Relaxed structures from a DFT study of gaseous InH2(NEt2); name: (diethylamido)dihydridoindium

They can include metastable forms and fragments. An ion may have rearranged or come apart. Learned potentials proposed many of the starting structures.

The neutral form of InH2(NEt2) (4 C, 12 H, 1 In and 1 N atoms, singlet), relaxed in ωB97X-D3(BJ):
18
pbc="F F F"
In -1.29 -1.517 -1.109
H -2.495 -2.334 -0.215
H -0.811 -1.836 -2.729
C -1.542 0.011 1.783
C -0.378 0.589 0.994
N -0.242 0.018 -0.333
C 0.818 0.629 -1.124
C 2.235 0.237 -0.696
H -1.413 -1.07 1.958
H -2.497 0.154 1.25
H -1.625 0.501 2.765
H -0.513 1.688 0.906
H 0.55 0.448 1.584
H 0.719 1.733 -1.084
H 0.679 0.347 -2.181
H 2.987 0.724 -1.339
H 2.446 0.532 0.344
H 2.372 -0.854 -0.773

The cation of InH2(NEt2) (4 C, 12 H, 1 In and 1 N atoms, charge +1, doublet), relaxed in ωB97X-D3(BJ):
18
pbc="F F F"
In 1.716 -0.013 1.062
H 2.882 0.67 0.059
H 1.331 -0.701 2.549
C 0.546 -2.197 -0.888
C -0.533 -1.125 -0.93
N -0.173 0.001 -0.107
C -1.058 1.137 -0.053
C -0.525 2.197 0.899
H 0.273 -3.061 -1.509
H 0.685 -2.58 0.139
H 1.504 -1.813 -1.281
H -1.508 -1.512 -0.576
H -0.714 -0.762 -1.961
H -2.064 0.783 0.244
H -1.174 1.531 -1.082
H 0.458 2.572 0.566
H -1.195 3.068 0.939
H -0.452 1.806 1.929

The anion of InH2(NEt2) (4 C, 12 H, 1 In and 1 N atoms, charge -1, doublet), relaxed in ωB97X-D3(BJ):
18
pbc="F F F"
In -0.819 -1.945 -0.855
H -2.532 -2.263 -0.462
H -0.486 -1.977 -2.613
C -1.596 0.122 1.79
C -0.318 0.504 1.048
N -0.344 0.083 -0.331
C 0.7 0.694 -1.119
C 2.142 0.271 -0.786
H -1.717 -0.973 1.824
H -2.477 0.532 1.269
H -1.583 0.5 2.828
H -0.2 1.614 1.094
H 0.547 0.098 1.628
H 0.64 1.806 -1.029
H 0.513 0.46 -2.182
H 2.869 0.765 -1.458
H 2.413 0.531 0.251
H 2.249 -0.82 -0.897
